Relaxed point defects in MgSn3O7 (Cc)

Each is one defect in a periodic cell, named by the atoms that it adds and removes. Nearby atoms may have rearranged, and its site needn't be the most stable one. Unless it was free, the lattice is the bulk crystal's, which may come from another functional.

One O vacancy (Mg8O55Sn24, charge +2), loosely relaxed in r2SCAN:
87
Lattice="4.6335 2.5235 9.2453 6.3123 0 -9.2593 3.1561 10.0939 -4.6296" pbc="T T T"
O 8.007 7.204 -10.279
O 9.335 9.724 -10.283
Sn 7.982 3.803 -9.02
Sn 7.974 8.868 -9.026
O 6.413 2.843 -7.992
O 6.42 7.946 -8.001
O 9.662 8.051 -8.022
O 11.014 10.363 -7.935
O 7.817 5.406 -7.82
O 7.841 10.477 -7.834
Mg 9.394 6.268 -7.158
Sn 6.413 6.283 -6.686
Sn 6.57 1.36 -6.586
Sn 10.926 8.794 -6.556
O 4.847 2.109 -5.753
O 4.829 7.192 -5.676
O 8.173 2.092 -5.6
O 9.428 4.79 -5.568
O 8.097 7.102 -5.646
O 9.518 9.835 -5.565
O 6.253 4.624 -5.517
O 6.259 9.72 -5.49
O 10.918 7.115 -5.398
Mg 7.854 3.857 -4.764
Mg 7.864 8.893 -4.822
Sn 12.617 11.118 -4.459
Sn 4.83 3.831 -4.357
Sn 4.843 8.862 -4.367
Sn 9.382 6.319 -4.163
Sn 9.423 11.365 -4.132
O 3.269 2.855 -3.402
O 3.258 7.93 -3.363
O 6.525 3.002 -3.317
O 6.528 8.071 -3.313
O 7.924 10.369 -3.258
O 7.888 5.333 -3.241
O 4.663 5.447 -3.201
O 11.006 5.474 -3.25
O 4.679 10.491 -3.168
O 11.097 10.557 -3.24
O 9.356 2.976 -3.056
O 9.369 8.054 -3.068
Mg 6.256 1.221 -2.493
Mg 6.258 6.28 -2.52
Sn 3.257 1.229 -2.059
Sn 3.256 6.279 -2.04
Sn 11.025 8.833 -1.947
Sn 7.814 3.802 -1.833
Sn 7.819 8.836 -1.837
O 4.976 2.025 -0.994
O 1.691 2.15 -1.043
O 6.286 4.752 -0.955
O 4.94 7.079 -1.026
O 9.455 9.714 -0.968
O 6.303 9.825 -0.955
O 3.088 4.639 -0.901
O 9.449 4.607 -0.913
O 7.78 7.085 -0.752
O 10.941 7.126 -0.789
O 10.951 12.241 -0.822
O 7.851 2.092 -0.676
Mg 4.652 8.879 -0.282
Mg 4.669 3.807 -0.203
Sn 9.444 6.289 0.319
Sn 9.44 11.354 0.336
Sn 6.216 6.269 0.447
Sn 6.263 11.324 0.493
O 3.358 2.992 1.299
O 7.874 5.352 1.33
O 4.706 5.312 1.361
O 7.882 10.465 1.362
O 6.201 7.997 1.517
O 9.392 7.955 1.509
O 6.221 3.009 1.61
Mg 3.164 1.201 2.103
Sn 7.895 8.755 2.592
Sn 4.581 3.792 2.783
Sn 7.719 3.921 2.811
O 6.291 9.572 3.57
O 6.158 4.7 3.737
O 7.78 7.088 3.819
O 4.625 2.056 3.876
O 7.745 12.223 3.924
Sn 6.261 6.354 5.004
O 6.203 8.048 6.147
O 6.2 2.931 6.173
Sn 4.706 3.801 7.275

One O vacancy (Mg8O55Sn24, charge +1, atomic moments summing to 0.7 μB), loosely relaxed in r2SCAN:
87
Lattice="4.6335 2.5235 9.2453 6.3123 0 -9.2593 3.1561 10.0939 -4.6296" pbc="T T T"
O 8.003 7.189 -10.284
O 9.338 9.708 -10.255
Sn 7.986 3.805 -9.014
Sn 7.968 8.854 -9.021
O 6.411 2.862 -7.993
O 6.419 7.931 -7.983
O 9.669 8.053 -8.003
O 11.009 10.366 -7.93
O 7.823 5.412 -7.819
O 7.836 10.468 -7.83
Mg 9.403 6.268 -7.152
Sn 6.414 6.282 -6.683
Sn 6.512 1.336 -6.607
Sn 10.942 8.813 -6.533
O 4.866 2.155 -5.685
O 4.832 7.202 -5.669
O 8.141 2.076 -5.608
O 9.448 4.778 -5.568
O 8.107 7.096 -5.644
O 9.495 9.825 -5.574
O 6.266 4.65 -5.503
O 6.256 9.72 -5.492
O 10.93 7.106 -5.406
Mg 7.858 3.849 -4.771
Mg 7.853 8.882 -4.824
Sn 4.836 3.83 -4.359
Sn 4.835 8.867 -4.365
Sn 12.604 11.204 -4.388
Sn 9.391 6.31 -4.167
Sn 9.403 11.351 -4.146
O 3.269 2.868 -3.376
O 3.262 7.927 -3.353
O 6.534 3.008 -3.31
O 11.021 5.452 -3.277
O 6.522 8.066 -3.317
O 7.9 10.365 -3.261
O 7.893 5.333 -3.244
O 4.675 5.444 -3.195
O 4.673 10.487 -3.162
O 11.055 10.519 -3.248
O 9.354 2.978 -3.062
O 9.361 8.046 -3.082
Mg 6.249 1.225 -2.5
Mg 6.264 6.28 -2.511
Sn 3.252 1.228 -2.066
Sn 3.252 6.267 -2.05
Sn 11.021 8.824 -1.963
Sn 7.812 3.805 -1.83
Sn 7.812 8.841 -1.844
O 4.959 2.025 -1.005
O 1.689 2.152 -1.039
O 6.287 4.761 -0.95
O 4.938 7.082 -1.02
O 9.446 9.697 -0.964
O 6.297 9.824 -0.952
O 3.098 4.641 -0.89
O 9.45 4.62 -0.926
O 7.774 7.098 -0.77
O 10.94 7.128 -0.793
O 10.936 12.186 -0.8
O 7.816 2.084 -0.704
Mg 4.649 8.879 -0.269
Mg 4.678 3.805 -0.189
Sn 9.438 6.305 0.32
Sn 9.437 11.344 0.341
Sn 6.217 6.286 0.455
Sn 6.249 11.329 0.487
O 3.357 3.002 1.31
O 7.871 5.415 1.322
O 4.711 5.322 1.366
O 7.871 10.473 1.362
O 6.203 8.017 1.536
O 9.38 7.975 1.522
O 6.18 2.991 1.566
Mg 3.146 1.214 2.111
Sn 7.882 8.788 2.62
Sn 7.837 3.816 2.685
Sn 4.624 3.798 2.786
O 6.285 9.639 3.605
O 6.269 4.66 3.671
O 7.79 7.121 3.833
O 4.617 2.053 3.874
O 7.758 12.225 3.907
Sn 6.281 6.317 4.968
O 6.203 8.011 6.144
O 6.197 2.933 6.169
Sn 4.706 3.798 7.275

One Mg vacancy (Mg7O56Sn24, charge -2), loosely relaxed in r2SCAN:
87
Lattice="4.6335 2.5235 9.2453 6.3123 0 -9.2593 3.1561 10.0939 -4.6296" pbc="T T T"
O 7.975 7.2 -10.318
O 9.402 9.694 -10.127
Sn 7.991 3.815 -8.985
Sn 7.974 8.835 -9.007
O 6.42 2.883 -7.994
O 6.41 7.915 -7.979
O 7.838 5.477 -7.881
O 9.68 8.056 -7.944
O 11.033 10.377 -7.884
O 7.826 10.442 -7.807
Mg 9.427 6.266 -7.137
Sn 6.428 6.232 -6.662
Sn 6.441 1.26 -6.649
Sn 10.972 8.841 -6.469
O 8.114 1.972 -5.699
O 4.848 2.151 -5.661
O 9.515 4.827 -5.662
O 4.833 7.234 -5.698
O 8.1 7.095 -5.649
O 9.459 9.811 -5.567
O 6.296 4.694 -5.459
O 6.269 9.72 -5.494
O 10.94 7.125 -5.379
Mg 7.851 8.851 -4.803
Sn 4.922 3.819 -4.376
Sn 4.826 8.857 -4.388
Sn 12.589 11.376 -4.309
Sn 9.324 6.183 -4.2
Sn 9.389 11.349 -4.161
O 3.279 2.885 -3.369
O 3.25 7.933 -3.361
O 11.021 5.425 -3.297
O 6.502 8.07 -3.318
O 7.888 10.37 -3.254
O 11.024 10.481 -3.292
O 6.391 2.966 -3.189
O 4.659 5.444 -3.184
O 4.661 10.464 -3.206
O 7.867 5.472 -3.094
O 9.338 8.009 -3.1
O 9.399 2.964 -2.995
Mg 6.245 1.19 -2.474
Mg 6.221 6.301 -2.481
Sn 3.248 1.236 -2.073
Sn 3.235 6.284 -2.067
Sn 7.783 3.804 -1.969
Sn 11 8.802 -2.011
Sn 7.809 8.836 -1.848
O 4.913 2.007 -0.971
O 1.69 2.168 -1.037
O 9.425 4.632 -0.951
O 4.93 7.093 -0.997
O 9.452 9.695 -0.98
O 3.094 4.662 -0.881
O 6.305 4.765 -0.933
O 6.314 9.805 -0.942
O 7.767 2.077 -0.758
O 10.935 7.134 -0.795
O 10.922 12.19 -0.769
O 7.77 7.134 -0.718
Mg 4.688 3.816 -0.21
Mg 4.695 8.882 -0.176
Sn 9.438 6.287 0.323
Sn 9.421 11.336 0.352
Sn 6.163 11.438 0.425
Sn 6.237 6.283 0.465
O 3.379 2.998 1.285
O 4.73 5.317 1.343
O 7.82 10.495 1.32
O 7.872 5.439 1.363
O 9.359 7.984 1.519
O 9.373 2.938 1.553
O 6.204 2.984 1.561
O 6.19 8.025 1.553
Mg 3.092 1.215 2.114
Sn 7.864 8.84 2.632
Sn 7.876 3.782 2.657
Sn 4.644 3.794 2.779
O 6.302 4.652 3.648
O 6.293 9.71 3.659
O 7.793 7.163 3.849
O 4.627 2.062 3.861
O 7.79 12.2 3.854
Sn 6.292 6.302 4.949
O 6.199 2.935 6.177
O 6.202 7.979 6.156
Sn 4.7 3.801 7.297

One Mg vacancy (Mg7O56Sn24, charge -1, atomic moments summing to 0.8 μB), relaxed in r2SCAN:
87
Lattice="4.6335 2.5235 9.2453 6.3123 0 -9.2593 3.1561 10.0939 -4.6296" pbc="T T T"
O 7.978 7.202 -10.317
O 9.41 9.703 -10.134
Sn 7.994 3.813 -8.988
Sn 7.98 8.856 -9.027
O 6.422 2.902 -7.974
O 6.405 7.954 -8.006
O 7.829 5.474 -7.862
O 9.677 8.061 -7.947
O 11.035 10.37 -7.88
O 7.816 10.457 -7.819
Mg 9.441 6.267 -7.147
Sn 6.452 1.263 -6.651
Sn 6.447 6.344 -6.715
Sn 10.975 8.843 -6.467
O 8.113 1.98 -5.695
O 4.856 2.197 -5.669
O 9.508 4.834 -5.671
O 8.082 7.099 -5.651
O 4.864 7.207 -5.675
O 9.46 9.811 -5.564
O 6.341 4.666 -5.454
O 6.273 9.692 -5.495
O 10.927 7.125 -5.378
Mg 7.861 8.854 -4.78
Sn 4.83 8.857 -4.373
Sn 4.851 3.756 -4.295
Sn 12.592 11.378 -4.305
Sn 9.319 6.177 -4.203
Sn 9.39 11.355 -4.16
O 3.255 7.926 -3.361
O 3.233 2.868 -3.34
O 11.008 5.424 -3.297
O 6.505 8.069 -3.306
O 11.025 10.484 -3.292
O 6.373 2.951 -3.2
O 4.675 5.431 -3.195
O 7.775 5.41 -3.233
O 7.892 10.372 -3.248
O 4.669 10.472 -3.211
O 9.329 7.99 -3.1
O 9.394 2.958 -2.994
Mg 6.242 1.173 -2.471
Mg 6.217 6.308 -2.463
Sn 3.238 6.284 -2.069
Sn 3.239 1.215 -2.049
Sn 7.775 3.796 -1.985
Sn 11 8.806 -2.013
Sn 7.809 8.842 -1.842
O 4.909 2.007 -0.972
O 1.679 2.159 -1.028
O 9.409 4.662 -0.999
O 4.934 7.089 -0.998
O 9.455 9.685 -0.968
O 3.096 4.666 -0.882
O 6.313 4.769 -0.945
O 6.313 9.807 -0.937
O 7.768 2.083 -0.761
O 10.938 7.143 -0.787
O 10.926 12.207 -0.785
O 7.784 7.13 -0.72
Mg 4.692 3.819 -0.21
Mg 4.696 8.879 -0.177
Sn 9.447 6.279 0.315
Sn 9.41 11.36 0.325
Sn 6.161 11.432 0.426
Sn 6.242 6.283 0.469
O 3.376 3.005 1.282
O 4.734 5.319 1.336
O 7.837 10.478 1.318
O 7.88 5.446 1.356
O 6.202 2.99 1.559
O 9.381 2.955 1.552
O 9.417 7.925 1.617
O 6.21 8.019 1.568
Mg 3.095 1.223 2.115
Sn 7.875 3.796 2.646
Sn 7.875 8.837 2.651
Sn 4.64 3.803 2.776
O 6.302 4.66 3.645
O 6.302 9.703 3.666
O 4.621 2.067 3.86
O 7.814 7.149 3.875
O 7.794 12.193 3.856
Sn 6.269 6.304 4.944
O 6.197 2.932 6.178
O 6.202 7.978 6.156
Sn 4.696 3.792 7.294

One Sn vacancy (Mg8O56Sn23, charge -4), loosely relaxed in r2SCAN:
87
Lattice="4.6335 2.5235 9.2453 6.3123 0 -9.2593 3.1561 10.0939 -4.6296" pbc="T T T"
O 8.034 7.162 -10.229
O 9.409 9.69 -10.194
Sn 8.021 3.839 -9.032
Sn 8.005 8.872 -9.002
O 6.425 2.911 -8.011
O 6.417 7.939 -7.983
O 9.695 8.02 -8.014
O 11.015 10.373 -7.91
O 7.826 5.431 -7.79
O 7.899 10.469 -7.827
Mg 9.408 6.294 -7.123
Sn 6.383 1.241 -6.718
Sn 6.42 6.313 -6.66
Sn 10.963 8.844 -6.494
O 4.81 2.154 -5.713
O 4.831 7.197 -5.677
O 8.076 2.044 -5.649
O 9.448 4.786 -5.577
O 8.089 7.139 -5.614
O 9.521 9.736 -5.617
O 6.256 4.665 -5.493
O 6.215 9.677 -5.534
O 10.943 7.087 -5.397
Mg 7.848 3.816 -4.807
Mg 7.937 9.148 -4.759
Sn 4.839 3.76 -4.36
Sn 4.812 8.847 -4.366
Sn 12.461 11.34 -4.332
Sn 9.373 6.327 -4.166
O 3.236 2.875 -3.41
O 3.243 7.911 -3.372
O 6.526 2.988 -3.325
O 7.87 5.325 -3.267
O 11.008 5.436 -3.296
O 6.445 8.002 -3.319
O 9.377 3.036 -3.161
O 4.681 5.403 -3.195
O 7.776 10.335 -3.184
O 11.108 10.447 -3.235
O 4.666 10.495 -3.2
O 9.358 7.997 -3.037
Mg 6.255 6.255 -2.495
Sn 3.259 1.22 -2.096
Mg 6.27 1.243 -2.139
Sn 3.261 6.258 -2.049
Sn 11.016 8.905 -2.027
Sn 7.821 3.787 -1.853
Sn 7.773 8.885 -1.878
O 4.763 2.057 -1.158
O 1.657 2.179 -1.069
O 9.457 4.705 -1.008
O 4.951 7.082 -1.017
O 7.871 2.055 -0.937
O 6.305 4.762 -0.949
O 9.441 9.649 -0.902
O 6.258 9.795 -0.882
O 3.215 4.655 -0.813
O 7.762 7.129 -0.782
O 10.969 7.195 -0.787
O 10.944 12.207 -0.77
Mg 4.662 8.859 -0.183
Mg 4.82 3.594 -0.08
Sn 9.453 6.349 0.292
Sn 9.433 11.338 0.295
Sn 6.215 6.274 0.457
Sn 6.204 11.339 0.472
O 7.89 5.487 1.322
O 3.318 3.046 1.351
O 4.704 5.399 1.416
O 7.866 10.492 1.35
O 9.353 2.972 1.488
O 6.204 8.018 1.538
O 9.38 7.995 1.537
O 6.151 3.146 1.563
Mg 3.125 1.238 2.096
Sn 7.803 3.749 2.565
Sn 7.865 8.822 2.635
Sn 4.674 3.814 2.785
O 6.316 9.663 3.634
O 6.299 4.679 3.697
O 7.799 7.156 3.841
O 4.597 2.07 3.892
O 7.752 12.199 3.853
Sn 6.279 6.311 4.949
O 6.196 2.93 6.143
O 6.235 7.922 6.214
Sn 4.704 3.776 7.269

One Sn vacancy (Mg8O56Sn23, charge -3, atomic moments summing to 0.8 μB), loosely relaxed in r2SCAN:
87
Lattice="4.6335 2.5235 9.2453 6.3123 0 -9.2593 3.1561 10.0939 -4.6296" pbc="T T T"
O 8.012 7.179 -10.267
O 9.403 9.693 -10.181
Sn 8.021 3.837 -9.029
Sn 8 8.863 -9.006
O 6.427 2.908 -8.004
O 6.415 7.94 -7.986
O 9.694 8.025 -8.003
O 11.018 10.368 -7.906
O 7.827 5.442 -7.806
O 7.914 10.429 -7.769
Mg 9.408 6.288 -7.124
Sn 6.376 1.239 -6.712
Sn 6.42 6.31 -6.668
Sn 10.989 8.828 -6.511
O 4.806 2.147 -5.702
O 4.841 7.21 -5.675
O 8.073 2.038 -5.639
O 9.446 4.786 -5.577
O 8.095 7.141 -5.619
O 9.541 9.744 -5.609
O 6.26 4.666 -5.5
O 6.235 9.702 -5.5
O 10.942 7.096 -5.393
Mg 7.847 3.814 -4.808
Mg 7.943 9.084 -4.779
Sn 4.842 3.771 -4.366
Sn 4.803 8.854 -4.363
Sn 12.464 11.349 -4.347
Sn 9.376 6.318 -4.166
O 3.247 2.875 -3.403
O 3.228 7.916 -3.376
O 6.522 2.992 -3.32
O 7.868 5.33 -3.268
O 11.011 5.441 -3.293
O 6.459 8.028 -3.31
O 11.058 10.417 -3.291
O 9.379 3.042 -3.16
O 4.682 5.417 -3.207
O 7.749 10.322 -3.216
O 4.664 10.49 -3.189
O 9.34 8.011 -3.056
Mg 6.256 6.26 -2.497
Mg 6.293 1.258 -2.16
Sn 3.253 1.234 -2.09
Sn 3.262 6.257 -2.054
Sn 11.007 8.876 -2.031
Sn 7.82 3.794 -1.852
Sn 7.772 8.866 -1.855
O 4.779 2.054 -1.148
O 1.66 2.18 -1.065
O 9.456 4.701 -1.002
O 4.949 7.087 -1.019
O 7.871 2.053 -0.944
O 6.301 4.762 -0.949
O 9.434 9.672 -0.937
O 6.266 9.803 -0.893
O 3.211 4.658 -0.816
O 7.765 7.118 -0.779
O 10.962 7.19 -0.788
O 10.948 12.21 -0.761
Mg 4.664 8.865 -0.193
Mg 4.818 3.608 -0.071
Sn 9.455 6.34 0.304
Sn 9.43 11.342 0.3
Sn 6.215 6.271 0.456
Sn 6.207 11.343 0.48
O 7.888 5.482 1.326
O 7.867 10.49 1.348
O 3.32 3.046 1.352
O 4.709 5.399 1.42
O 9.344 2.953 1.497
O 6.216 8.019 1.531
O 9.382 8.001 1.53
O 6.148 3.131 1.574
Mg 3.102 1.255 2.121
Sn 7.8 3.753 2.57
Sn 7.877 8.826 2.638
Sn 4.673 3.816 2.791
O 6.316 9.665 3.633
O 6.297 4.676 3.707
O 7.8 7.158 3.841
O 4.597 2.061 3.881
O 7.756 12.201 3.851
Sn 6.285 6.311 4.951
O 6.205 2.926 6.158
O 6.23 7.927 6.209
Sn 4.703 3.782 7.271

One interstitial O atom (Mg8O57Sn24, charge -2), loosely relaxed in r2SCAN:
89
Lattice="4.6335 2.5235 9.2453 6.3123 0 -9.2593 3.1561 10.0939 -4.6296" pbc="T T T"
O 8.01 7.199 -10.301
O 9.394 9.709 -10.171
Sn 7.977 3.768 -9.062
Sn 7.974 8.883 -9.035
O 6.411 2.884 -8.008
O 6.411 7.943 -8.029
O 9.668 8.073 -7.986
O 7.749 5.445 -7.941
O 10.999 10.366 -7.93
O 7.827 10.485 -7.82
Mg 9.385 6.254 -7.358
Sn 6.404 1.236 -6.721
Sn 6.403 6.288 -6.722
Sn 10.949 8.874 -6.503
O 9.347 5.027 -5.829
O 4.823 2.164 -5.699
O 4.843 7.198 -5.686
O 8.028 7.155 -5.673
O 8.057 2.031 -5.644
O 9.451 9.831 -5.57
O 6.285 4.662 -5.523
O 6.239 9.704 -5.52
O 10.975 7.195 -5.37
Mg 7.934 3.86 -4.891
Mg 7.824 8.892 -4.835
Sn 4.856 3.811 -4.394
Sn 4.835 8.86 -4.359
Sn 12.583 11.414 -4.397
Sn 9.379 6.333 -4.251
Sn 9.345 11.337 -4.074
O 3.281 2.901 -3.368
O 3.24 7.928 -3.378
O 6.518 3.006 -3.314
O 7.925 5.277 -3.292
O 11.021 5.543 -3.3
O 6.509 8.035 -3.31
O 7.83 10.306 -3.307
O 11.039 10.463 -3.289
O 4.701 5.439 -3.208
O 9.33 8.033 -3.107
O 4.725 10.459 -3.135
Mg 6.241 1.238 -2.454
Mg 6.299 6.251 -2.508
O 9.21 2.422 -2.306
Sn 3.216 1.234 -2.067
Sn 3.273 6.29 -2.071
Sn 11.039 8.811 -2.02
Sn 7.782 3.772 -1.807
Sn 7.79 8.848 -1.837
O 1.618 2.149 -1.13
O 4.877 2.025 -0.965
O 9.445 4.69 -1.031
O 6.274 4.775 -0.952
O 4.938 7.103 -1.005
O 9.476 9.611 -0.977
O 6.306 9.817 -0.893
O 3.139 4.676 -0.842
O 7.752 7.09 -0.79
O 10.939 7.128 -0.837
O 10.953 12.201 -0.831
O 7.611 2.114 -0.573
Mg 4.682 8.91 -0.202
Mg 4.696 3.798 -0.06
Sn 9.436 11.323 0.245
Sn 9.445 6.299 0.281
Sn 6.212 6.296 0.471
Sn 6.238 11.456 0.52
O 7.87 5.445 1.314
O 7.886 10.496 1.316
O 3.316 3.026 1.361
O 4.753 5.313 1.399
O 9.35 2.963 1.504
O 6.199 8.039 1.546
O 9.348 7.973 1.509
O 6.132 3.036 1.564
Mg 3.138 1.229 2.185
Sn 7.826 3.796 2.606
Sn 7.864 8.853 2.621
Sn 4.559 3.758 3.002
O 4.792 1.76 3.524
O 6.288 9.732 3.623
O 6.281 4.667 3.675
O 7.799 7.169 3.831
O 7.889 12.254 3.929
O 3.688 3.346 4.995
Sn 6.301 6.328 4.951
O 6.231 2.906 6.101
O 6.252 7.989 6.165
Sn 4.603 3.703 7.068

One interstitial O atom (Mg8O57Sn24, charge -1, atomic moments summing to 0.9 μB), loosely relaxed in r2SCAN:
89
Lattice="4.6335 2.5235 9.2453 6.3123 0 -9.2593 3.1561 10.0939 -4.6296" pbc="T T T"
O 8.001 7.199 -10.307
O 9.393 9.705 -10.175
Sn 7.979 3.793 -9.056
Sn 7.978 8.866 -9.037
O 6.417 2.881 -8.016
O 6.412 7.937 -8.024
O 9.669 8.064 -7.981
O 7.802 5.431 -7.884
O 10.996 10.351 -7.947
O 7.82 10.479 -7.842
Mg 9.397 6.281 -7.223
Sn 6.414 1.231 -6.724
Sn 6.404 6.284 -6.727
Sn 10.957 8.863 -6.507
O 8.073 2.036 -5.658
O 4.841 2.168 -5.698
O 9.434 4.89 -5.738
O 8.082 7.094 -5.665
O 4.848 7.208 -5.691
O 9.453 9.822 -5.587
O 6.268 4.668 -5.529
O 6.264 9.698 -5.526
O 10.947 7.148 -5.405
Mg 7.879 3.845 -4.874
Mg 7.845 8.859 -4.835
Sn 4.843 3.815 -4.402
Sn 4.849 8.862 -4.366
Sn 12.594 11.386 -4.345
Sn 9.394 6.293 -4.197
Sn 9.357 11.328 -4.124
O 9.738 3.395 -3.941
O 3.275 2.889 -3.384
O 3.258 7.925 -3.374
O 6.537 3.006 -3.33
O 7.886 5.309 -3.273
O 11.05 5.529 -3.278
O 6.523 8.043 -3.326
O 7.85 10.341 -3.286
O 11.032 10.467 -3.292
O 4.688 5.428 -3.208
O 9.335 8.034 -3.107
O 4.727 10.459 -3.147
Mg 6.241 1.225 -2.503
Mg 6.272 6.266 -2.517
O 9.207 2.366 -2.295
Sn 3.229 1.227 -2.078
Sn 3.258 6.291 -2.083
Sn 11.028 8.823 -2.016
Sn 7.778 3.783 -1.822
Sn 7.796 8.846 -1.849
O 1.65 2.147 -1.096
O 4.908 2.023 -1.008
O 9.44 4.688 -1.034
O 6.276 4.78 -0.961
O 4.942 7.098 -1.022
O 9.456 9.672 -0.998
O 3.107 4.664 -0.897
O 6.31 9.819 -0.922
O 7.765 7.099 -0.785
O 10.934 7.153 -0.815
O 10.939 12.203 -0.823
O 7.656 2.117 -0.588
Mg 4.68 3.808 -0.182
Mg 4.678 8.895 -0.218
Sn 9.444 6.304 0.296
Sn 9.435 11.343 0.268
Sn 6.221 6.305 0.454
Sn 6.221 11.407 0.485
O 3.345 3.014 1.292
O 4.725 5.329 1.344
O 7.867 5.439 1.31
O 7.878 10.5 1.304
O 6.168 3.013 1.546
O 9.36 2.96 1.511
O 6.202 8.038 1.542
O 9.35 7.986 1.504
Mg 3.132 1.242 2.161
Sn 7.855 3.797 2.618
Sn 7.865 8.857 2.621
Sn 4.637 3.797 2.79
O 6.283 4.667 3.648
O 6.287 9.735 3.62
O 4.675 1.936 3.665
O 7.793 7.169 3.822
O 7.875 12.25 3.944
Sn 6.298 6.33 4.941
O 6.201 2.921 6.117
O 6.227 8.006 6.138
Sn 4.65 3.736 7.18

One interstitial Mg atom (Mg9O56Sn24, charge +2), loosely relaxed in r2SCAN:
89
Lattice="4.6335 2.5235 9.2453 6.3123 0 -9.2593 3.1561 10.0939 -4.6296" pbc="T T T"
O 7.985 7.215 -10.287
O 9.412 9.69 -10.127
Sn 7.978 3.798 -8.997
Sn 7.989 8.854 -8.987
O 6.26 2.978 -7.959
O 6.417 7.931 -7.979
O 9.673 8.048 -7.935
O 11.051 10.348 -7.89
O 7.793 5.388 -7.774
O 7.822 10.496 -7.837
Mg 9.407 6.252 -7.154
Sn 6.409 1.176 -6.702
Mg 4.765 3.787 -6.676
Sn 6.426 6.334 -6.668
Sn 10.964 8.827 -6.469
O 8.06 2.041 -5.655
O 4.845 7.194 -5.67
O 4.821 2.152 -5.642
O 9.446 4.763 -5.578
O 8.097 7.064 -5.625
O 9.456 9.809 -5.578
O 6.121 4.602 -5.491
O 6.262 9.672 -5.514
O 10.947 7.095 -5.389
Mg 7.81 3.828 -4.861
Mg 7.853 8.853 -4.818
Sn 4.833 8.861 -4.37
Sn 12.612 11.346 -4.312
Sn 9.398 6.272 -4.159
Sn 9.388 11.356 -4.189
Sn 4.854 3.796 -4.037
O 3.228 2.894 -3.277
O 6.546 2.96 -3.289
O 7.854 5.304 -3.279
O 11.049 5.421 -3.307
O 3.277 7.95 -3.339
O 6.519 8.083 -3.323
O 7.876 10.404 -3.285
O 11.025 10.513 -3.302
O 4.674 10.521 -3.238
O 9.351 2.977 -3.105
O 4.714 5.501 -3.099
O 9.353 8.025 -3.087
Mg 6.274 1.165 -2.495
Mg 6.314 6.336 -2.434
Sn 11.042 8.871 -2.052
Sn 3.25 1.205 -2.028
Sn 3.252 6.324 -2.002
Sn 7.818 3.771 -1.856
Sn 7.802 8.907 -1.884
O 1.664 2.135 -1.011
O 4.945 2.053 -1.022
O 9.473 4.618 -1.047
O 4.96 7.082 -0.951
O 9.457 9.669 -0.975
O 6.283 9.83 -0.965
O 6.345 4.756 -0.904
O 7.727 7.117 -0.86
O 11.014 7.171 -0.883
O 7.789 2.047 -0.775
O 3.094 4.683 -0.846
O 10.942 12.15 -0.793
Mg 4.679 3.829 -0.166
Mg 4.69 8.863 -0.171
Sn 9.43 6.35 -0.034
Sn 9.44 11.333 0.317
Sn 6.215 11.345 0.445
Sn 6.246 6.284 0.507
O 3.355 3.029 1.316
O 7.988 5.504 1.332
O 7.863 10.487 1.322
O 4.736 5.321 1.389
O 9.362 2.941 1.519
O 6.195 2.993 1.542
O 9.348 7.945 1.503
O 6.23 8.019 1.58
Mg 3.097 1.253 2.111
Sn 7.846 3.696 2.642
Sn 7.851 8.899 2.643
Sn 4.654 3.803 2.8
O 6.328 4.668 3.63
O 6.287 9.68 3.678
O 7.91 7.1 3.828
O 7.789 12.172 3.82
O 4.62 2.053 3.852
Sn 6.302 6.32 4.942
O 6.236 2.93 6.133
O 6.255 8.016 6.123
Sn 4.735 3.741 7.222

One interstitial Sn atom (Mg8O56Sn25, charge +4), loosely relaxed in r2SCAN:
89
Lattice="4.6335 2.5235 9.2453 6.3123 0 -9.2593 3.1561 10.0939 -4.6296" pbc="T T T"
O 7.979 7.21 -10.257
O 9.435 9.62 -10.15
Sn 8.089 3.959 -9.046
Sn 7.99 8.849 -8.989
O 6.398 2.796 -8.082
O 6.456 7.892 -7.95
O 9.662 8.101 -7.956
O 11.003 10.376 -7.919
O 7.785 10.471 -7.843
O 7.929 5.357 -7.662
Mg 9.436 6.394 -7.1
Sn 6.422 6.249 -6.698
Sn 6.386 1.22 -6.488
Sn 10.952 8.875 -6.499
O 4.827 7.096 -5.673
O 8.064 2.018 -5.647
O 4.788 2.124 -5.635
O 6.283 4.6 -5.562
O 8.103 7.084 -5.632
O 9.443 9.842 -5.602
O 6.162 9.728 -5.468
O 9.681 4.63 -5.379
O 10.91 7.162 -5.391
Mg 7.815 8.922 -4.888
Mg 7.864 3.816 -4.821
Sn 4.82 3.832 -4.482
Sn 4.844 8.673 -4.399
Sn 12.546 11.229 -4.276
Sn 9.363 6.418 -4.151
Sn 9.344 11.392 -4.228
O 6.531 8.033 -3.363
O 4.476 10.518 -3.358
O 3.271 2.965 -3.288
O 7.943 5.301 -3.294
O 3.274 7.911 -3.338
O 7.856 10.411 -3.281
O 10.962 10.506 -3.274
O 9.33 2.944 -3.22
O 6.44 3.053 -3.25
O 11.071 5.64 -3.227
O 4.692 5.301 -3.076
O 9.355 8.091 -3.06
Mg 6.227 1.211 -2.544
Mg 6.324 6.252 -2.521
Sn 3.194 1.195 -2.086
Sn 3.261 6.374 -2.012
Sn 11.017 8.863 -1.979
Sn 7.919 3.774 -1.865
Sn 7.793 8.865 -1.89
Mg 4.743 3.858 -1.581
O 4.883 2.003 -1.065
O 4.988 7.08 -1.055
O 6.231 9.837 -1.075
O 1.723 2.245 -1.023
O 9.477 4.727 -0.971
O 6.402 4.758 -0.991
O 9.423 9.674 -0.979
O 7.811 2.052 -0.783
O 3.228 4.768 -0.83
O 7.759 7.131 -0.799
O 10.961 12.163 -0.811
O 10.982 7.219 -0.719
Sn 11.106 3.808 -0.265
Mg 4.707 8.795 -0.158
Sn 9.383 6.415 0.3
Sn 9.511 11.222 0.312
Sn 6.214 6.243 0.424
Sn 6.198 11.245 0.41
O 3.194 2.934 1.32
O 7.859 10.447 1.263
O 9.456 2.991 1.436
O 7.857 5.455 1.375
O 4.712 5.519 1.471
O 9.379 8.01 1.519
O 6.176 8.052 1.476
O 6.268 2.975 1.552
Mg 2.993 1.145 1.98
Sn 4.617 3.788 2.381
Sn 7.845 3.761 2.634
Sn 7.829 8.825 2.558
O 6.294 9.643 3.651
O 6.164 4.571 3.793
O 7.803 7.154 3.785
O 7.739 12.019 3.807
O 4.662 2.196 3.945
Sn 6.314 6.487 4.945
Sn 4.741 3.795 5.31
O 6.215 2.821 6.165
O 6.24 8.085 6.181
